Relaxed structures from a DFT study of a Ge dangling bond (backed by two Ge and one O) near the interface of GeO2 on Ge(001)

They can include metastable forms and reference structures, such as a clean host or a free molecule. Learned potentials proposed many of the starting structures, and made any amorphous part.

A reaction's end (Ge124H6O63), relaxed in r2SCAN:
193
Lattice="11.3532 0 0 0 11.3532 0 0.4811 -0.3806 28.5721" pbc="T T T"
O 4.999 4.832 0.107
H 4.349 9.279 0.062
O 5.781 0.567 0.589
O 3.152 2.832 0.82
O 8.566 8.233 0.786
H 11.131 5.432 1.013
Ge 7.204 1.371 1.314
Ge 2.025 7.441 1.285
Ge 9.752 9.476 1.309
Ge 1.96 1.656 1.439
Ge 4.272 4.032 1.513
Ge 10.171 4.364 1.532
Ge 3.857 9.173 1.488
Ge 7.442 7.116 1.66
Ge 8.597 11.193 2.648
Ge 2.936 5.639 2.746
Ge 0.186 8.402 2.653
Ge 3.045 11.185 2.703
Ge 0.171 2.756 2.755
Ge 5.908 2.793 2.829
Ge 5.726 8.36 2.86
Ge 8.734 5.601 3.028
Ge 10.062 1.269 4.087
Ge 1.514 9.885 4.146
Ge 4.481 1.262 4.157
Ge 1.543 4.205 4.191
Ge 7.18 9.866 4.17
Ge 7.25 4.174 4.317
Ge 4.387 6.912 4.278
Ge 10.21 7.053 4.266
Ge 3.012 2.734 5.528
Ge 8.699 2.695 5.601
Ge 2.952 8.428 5.579
Ge 8.67 8.466 5.568
Ge 0.104 11.262 5.588
Ge 0.195 5.592 5.686
Ge 5.805 5.551 5.713
Ge 5.846 11.261 5.658
Ge 1.56 1.343 6.963
Ge 10.093 4.147 7.028
Ge 7.264 7.035 7.009
Ge 4.393 9.827 7.015
Ge 10.058 9.855 7.044
Ge 7.277 1.315 7.06
Ge 4.381 4.11 7.064
Ge 1.599 7.014 7.078
Ge 2.968 -0.082 8.389
Ge 0.172 2.743 8.435
Ge 8.661 5.591 8.41
Ge 5.834 8.425 8.441
Ge 8.671 -0.092 8.497
Ge 5.831 2.719 8.457
Ge 3.003 5.575 8.487
Ge 11.488 8.424 8.45
Ge 4.379 1.305 9.845
Ge 7.242 4.187 9.827
Ge 1.579 9.855 9.829
Ge 10.121 1.334 9.881
Ge 1.561 4.154 9.892
Ge 4.448 6.997 9.887
Ge 10.062 6.992 9.861
Ge 7.231 9.836 9.897
Ge 8.681 2.803 11.225
Ge 3.008 8.456 11.248
Ge 0.192 -0.107 11.282
Ge 5.763 -0.105 11.281
Ge 2.999 2.727 11.296
Ge 5.848 5.557 11.306
Ge 11.481 5.582 11.283
Ge 8.651 8.402 11.304
Ge 7.193 1.406 12.566
Ge 1.574 7.044 12.628
Ge 1.606 1.295 12.736
Ge 4.391 4.163 12.73
Ge 10.046 4.19 12.722
Ge 7.238 6.97 12.745
Ge 10.121 9.828 12.676
Ge 4.37 9.849 12.769
Ge 8.614 -0.025 13.881
Ge 11.51 2.734 14.06
Ge 5.857 2.762 14.126
Ge 2.935 5.617 14.072
Ge 5.766 8.367 14.141
Ge 11.546 8.386 14.128
Ge 8.717 5.652 14.208
Ge 2.962 -0.113 14.284
Ge 7.363 9.801 15.288
Ge 10.05 1.256 15.364
Ge 1.292 4.419 15.442
Ge 4.648 1.164 15.601
Ge 7.269 4.175 15.557
Ge 4.256 7.018 15.618
Ge 10.335 6.868 15.657
Ge 1.535 9.774 15.719
H 2.478 3.337 16.013
Ge 9.219 8.871 16.539
Ge 10.873 10.765 16.709
Ge 8.912 2.857 16.796
Ge 5.666 5.483 16.877
Ge 6.102 11.031 16.91
Ge 3.636 2.839 17.109
O 9.965 4.158 17.284
Ge 2.921 8.389 17.275
Ge 11.365 5.273 17.495
O 4.483 4.307 17.558
H 6.945 0.559 17.829
O 8.416 8.823 18.149
O 6.393 6.443 18.19
O 10.834 0.176 18.333
O 8.435 2.113 18.347
O 2.565 2.467 18.445
Ge 4.682 9.705 18.381
O 2.06 7.412 18.564
O 3.991 -0.243 19.229
O 10.658 7.488 19.385
O 6.765 3.901 19.581
Ge 9.182 8.422 19.662
O 5.474 8.737 19.652
O 1.104 9.728 19.689
Ge 8.267 3 19.832
Ge 6.35 7.228 19.757
Ge 0.95 7.988 19.806
Ge 11.081 10.799 19.891
Ge 2.633 2.949 20.136
O 9.681 3.967 20.159
O 3.886 4.137 20.328
O 1.149 3.752 20.515
O 7.946 7.5 20.459
O 9.7 9.88 20.491
Ge 5.544 4.407 20.752
Ge 4.003 0.213 20.905
O 11.503 0.735 20.957
O 5.65 6.136 20.951
O 2.875 1.525 21.104
O 8.073 1.915 21.186
O 5.625 0.716 21.322
Ge 10.968 3.878 21.337
O 1.261 7.564 21.475
O 3.538 10.194 21.861
Ge 6.6 1.912 22.131
O 10.882 5.416 22.108
O 5.921 3.529 22.218
O 10.688 2.729 22.611
O 5.709 8.4 22.583
Ge 11.235 1.073 22.65
Ge 0.432 6.725 22.784
O 10.052 -0.037 23.235
Ge 4.439 9.483 23.17
O 3.39 2.839 23.593
O 10.457 7.564 23.614
O 1.284 0.959 23.691
O 7.719 6.417 23.717
O 7.004 1.511 23.761
Ge 6.13 7.171 23.787
O 1.713 6.246 23.883
H 3.914 3.54 24
O 4.683 6.139 23.97
O 3.233 8.623 24.095
O 5.032 10.826 24.123
Ge 3.192 6.935 24.549
Ge 2.098 2.222 24.589
Ge 9.254 6.731 24.615
O 7.928 10.337 24.634
Ge 6.565 0.083 24.656
Ge 9.528 -0.291 24.892
O 0.99 3.533 24.886
O 10.058 5.253 25.108
O 6.038 8.24 25.186
O 10.49 9.775 25.55
H 9.512 0.969 25.731
O 2.817 1.505 26.012
Ge 11.245 4.308 25.985
O 8.748 7.636 26.041
O 6.411 0.667 26.297
O 3.09 6.715 26.282
Ge 7.103 8.017 26.541
O 1.706 10.177 26.482
O 10.379 3.009 26.794
O 11.803 7.722 26.906
Ge 11.527 9.441 26.888
Ge 2.655 0.147 27.082
O 0.873 5.1 27.209
O 6.394 6.608 27.282
Ge 1.739 6.631 27.427
O 6.917 9.457 27.517
O 4.193 10.763 27.473
O 8.114 4.356 27.649
Ge 5.933 10.931 27.567
Ge 9.349 3.228 28.212
Ge 6.945 5.413 28.443
O 10.801 9.919 28.412
O 1.771 0.659 28.502
O 8.594 1.655 28.512

A reaction's end (Ge124H6O63), relaxed in HSE06:
193
Lattice="11.3532 0 0 0 11.3532 0 0.4811 -0.3806 28.5721" pbc="T T T"
O 4.995 4.854 0.144
H 4.321 9.307 0.077
O 5.798 0.55 0.581
O 8.57 8.248 0.818
O 3.148 2.84 0.856
H 11.143 5.44 1.028
Ge 7.196 1.361 1.328
Ge 2.021 7.438 1.299
Ge 9.756 9.484 1.333
Ge 1.958 1.662 1.458
Ge 4.267 4.039 1.533
Ge 10.175 4.374 1.543
Ge 3.847 9.179 1.508
Ge 7.444 7.125 1.666
Ge 0.184 8.401 2.668
Ge 3.035 11.189 2.724
Ge 8.593 11.197 2.667
Ge 0.166 2.76 2.767
Ge 5.901 2.788 2.838
Ge 2.931 5.645 2.763
Ge 5.723 8.363 2.869
Ge 8.729 5.605 3.036
Ge 10.057 1.274 4.098
Ge 4.474 1.264 4.171
Ge 1.535 4.21 4.202
Ge 1.506 9.886 4.159
Ge 7.173 9.868 4.182
Ge 7.245 4.174 4.321
Ge 4.383 6.919 4.287
Ge 10.205 7.056 4.277
Ge 3.006 2.739 5.535
Ge 8.695 2.7 5.607
Ge 2.947 8.433 5.587
Ge 8.665 8.469 5.574
Ge 0.096 11.265 5.597
Ge 0.189 5.596 5.695
Ge 5.8 5.553 5.717
Ge 5.841 11.265 5.668
Ge 1.554 1.348 6.966
Ge 10.086 4.152 7.035
Ge 7.259 7.038 7.011
Ge 4.386 9.832 7.022
Ge 10.05 9.86 7.05
Ge 7.273 1.321 7.065
Ge 4.375 4.115 7.068
Ge 1.594 7.02 7.084
Ge 2.961 -0.075 8.391
Ge 0.167 2.747 8.437
Ge 8.655 5.598 8.413
Ge 5.829 8.429 8.441
Ge 8.665 -0.087 8.502
Ge 5.825 2.724 8.459
Ge 2.998 5.579 8.49
Ge 11.481 8.429 8.453
Ge 4.374 1.31 9.845
Ge 7.235 4.192 9.826
Ge 1.572 9.861 9.829
Ge 10.117 1.338 9.882
Ge 1.556 4.159 9.892
Ge 4.444 7.002 9.886
Ge 10.057 6.998 9.863
Ge 7.225 9.84 9.897
Ge 8.676 2.809 11.22
Ge 3.005 8.462 11.242
Ge 5.758 -0.102 11.277
Ge 11.54 -0.102 11.283
Ge 2.993 2.732 11.294
Ge 5.841 5.562 11.304
Ge 11.476 5.587 11.28
Ge 8.646 8.409 11.304
Ge 7.19 1.409 12.556
Ge 1.572 7.05 12.62
Ge 1.603 1.298 12.733
Ge 4.387 4.166 12.726
Ge 10.042 4.194 12.714
Ge 7.234 6.975 12.74
Ge 10.116 9.832 12.677
Ge 4.365 9.853 12.763
Ge 8.61 -0.018 13.879
Ge 11.506 2.739 14.052
Ge 5.854 2.76 14.113
Ge 2.932 5.625 14.065
Ge 5.762 8.373 14.132
Ge 11.545 8.389 14.118
Ge 8.713 5.656 14.197
Ge 2.959 -0.111 14.274
Ge 7.357 9.807 15.28
Ge 10.045 1.267 15.36
Ge 1.278 4.436 15.432
Ge 7.265 4.177 15.538
Ge 4.644 1.165 15.585
Ge 10.334 6.869 15.641
Ge 4.255 7.026 15.608
Ge 1.532 9.775 15.706
H 2.463 3.326 15.989
Ge 9.224 8.877 16.515
Ge 10.873 10.771 16.696
Ge 8.905 2.869 16.788
Ge 5.662 5.481 16.855
Ge 6.093 11.035 16.903
Ge 3.627 2.841 17.073
O 9.961 4.168 17.257
Ge 2.916 8.391 17.261
O 4.487 4.294 17.515
Ge 11.351 5.283 17.494
H 6.938 0.568 17.817
O 8.437 8.813 18.125
O 6.398 6.416 18.172
O 10.851 0.153 18.328
O 8.428 2.128 18.334
O 2.593 2.449 18.425
Ge 4.676 9.703 18.373
O 2.053 7.404 18.534
O 4 11.089 19.248
O 10.656 7.474 19.37
O 6.767 3.897 19.585
Ge 9.186 8.41 19.638
O 5.479 8.71 19.607
Ge 6.355 7.212 19.727
O 1.101 9.693 19.669
Ge 8.263 2.998 19.824
Ge 0.948 7.962 19.784
Ge 11.096 10.775 19.88
Ge 2.642 2.941 20.107
O 9.68 3.95 20.16
O 3.887 4.133 20.298
O 7.945 7.493 20.424
O 1.139 3.711 20.466
O 9.711 9.863 20.462
Ge 5.538 4.405 20.735
Ge 4.015 0.209 20.913
O 5.651 6.129 20.919
O 11.553 0.675 20.965
O 2.911 1.539 21.09
O 8.06 1.918 21.174
O 5.629 0.713 21.334
Ge 10.98 3.852 21.316
O 1.243 7.537 21.45
O 3.554 10.207 21.887
Ge 6.597 1.918 22.126
O 10.924 5.372 22.112
O 5.91 3.526 22.195
Ge 11.283 1.048 22.645
O 10.71 2.688 22.571
O 5.699 8.386 22.589
Ge 0.434 6.708 22.771
Ge 4.452 9.482 23.185
O 10.127 -0.071 23.252
O 3.398 2.886 23.639
O 10.451 7.523 23.599
O 1.328 0.984 23.684
O 7.71 6.402 23.709
O 6.992 1.53 23.758
Ge 6.125 7.156 23.78
O 1.722 6.264 23.866
O 4.678 6.136 23.976
H 3.922 3.579 24.052
O 3.255 8.619 24.112
O 5.066 10.812 24.13
Ge 2.108 2.242 24.608
Ge 9.243 6.708 24.603
Ge 3.193 6.934 24.552
O 7.948 10.373 24.617
Ge 6.582 0.102 24.656
Ge 9.554 -0.292 24.891
O 0.97 3.521 24.91
O 10.045 5.244 25.122
O 6.047 8.218 25.175
O 10.463 9.774 25.61
H 9.546 0.986 25.705
O 2.811 1.526 26.032
Ge 11.231 4.305 25.998
O 8.731 7.617 26.018
O 6.423 0.659 26.301
O 3.074 6.7 26.279
Ge 7.099 8.004 26.532
O 1.684 10.226 26.481
O 10.367 3.018 26.817
Ge 11.536 9.459 26.917
O 0.484 7.751 26.951
Ge 2.66 0.165 27.092
O 0.851 5.117 27.209
O 6.404 6.603 27.288
Ge 1.743 6.625 27.437
O 6.895 9.445 27.494
O 4.197 10.776 27.462
Ge 5.934 10.926 27.562
O 8.098 4.338 27.691
Ge 9.346 3.226 28.234
O 1.792 0.663 28.518
Ge 6.94 5.416 28.454
O 10.832 9.922 28.45
O 8.611 1.656 28.557
